Relaxed crystal structures

LiFeI4 (P-42c), relaxed in r2SCAN+rVV10:
{"group": "P-42c", "cell": {"a": 6.208, "c": 11.712}, "sites": [["Li", "2e", 0, 0, 0], ["Fe", "2b", 0.5, 0, 0.25], ["I", "8n", 0.2506, 0.2697, 0.6278]]}

LiFeCl4 (P-42c), relaxed in r2SCAN+rVV10:
{"group": "P-42c", "cell": {"a": 5.36, "c": 10.407}, "sites": [["Li", "2e", 0, 0, 0], ["Fe", "2b", 0.5, 0, 0.25], ["Cl", "8n", 0.2431, 0.2663, 0.629]]}

LiFeF4 (I41md), relaxed in r2SCAN+rVV10:
{"group": "I4_1md", "cell": {"a": 6.505, "c": 5.978}, "sites": [["Fe", "4a", 0, 0, 0], ["Li", "4a", 0, 0, 0.4789], ["F", "8b", 0, 0.3027, -0.0024], ["F", "8b", 0, 0.2986, 0.4734]]}

FeTaO4 (P-421m), relaxed in r2SCAN+rVV10:
{"group": "P-42_1m", "cell": {"a": 4.657, "c": 6.075}, "sites": [["Fe", "2c", 0, 0.5, 0.1218], ["Ta", "2c", 0, 0.5, 0.6373], ["O", "4e", 0.3008, 0.8008, 0.129], ["O", "4e", 0.3012, 0.8012, 0.618]]}

FePO4 (Cmcm), relaxed in r2SCAN+rVV10:
{"group": "Cmcm", "cell": {"a": 5.229, "b": 7.753, "c": 6.309}, "sites": [["Fe", "4a", 0, 0, 0], ["P", "4c", 0, 0.3507, 0.25], ["O", "8f", 0, 0.243, 0.0492], ["O", "8g", 0.2432, 0.4681, 0.25]]}

MnFeF4 (I41md), relaxed in r2SCAN+rVV10:
{"group": "I4_1md", "cell": {"a": 6.72, "c": 6.571}, "sites": [["Fe", "4a", 0, 0, 0], ["Mn", "4a", 0, 0, 0.499], ["F", "8b", 0, 0.2965, -0.0005], ["F", "8b", 0, 0.3047, 0.4983]]}

FeTaO4 (P2/c), relaxed in r2SCAN+rVV10:
{"group": "P2/c", "cell": {"a": 5.078, "b": 4.909, "c": 5.446, "beta": 104.83}, "sites": [["Fe", "2f", 0.5, 0.6703, 0.25], ["Ta", "2e", 0, 0.1865, 0.25], ["O", "4g", 0.2363, 0.0314, 0.6032], ["O", "4g", 0.2517, 0.475, 0.4037]]}

FeTaO4 (P2/c), relaxed in r2SCAN+rVV10:
{"group": "P2/c", "cell": {"a": 4.639, "b": 5.609, "c": 4.988, "beta": 89.72}, "sites": [["Fe", "2f", 0.5, 0.6668, 0.25], ["Ta", "2e", 0, 0.18, 0.25], ["O", "4g", 0.2259, 0.1124, 0.9219], ["O", "4g", 0.2683, 0.3851, 0.4172]]}

FeTaO4 (P21/c), relaxed in r2SCAN+rVV10:
{"group": "P2_1/c", "cell": {"a": 5.552, "b": 4.68, "c": 5.582, "beta": 114.15}, "sites": [["Fe", "2a", 0, 0, 0], ["Ta", "2d", 0.5, 0, 0.5], ["O", "4e", 0.8427, 0.3041, 0.1443], ["O", "4e", 0.3545, 0.2977, 0.6587]]}
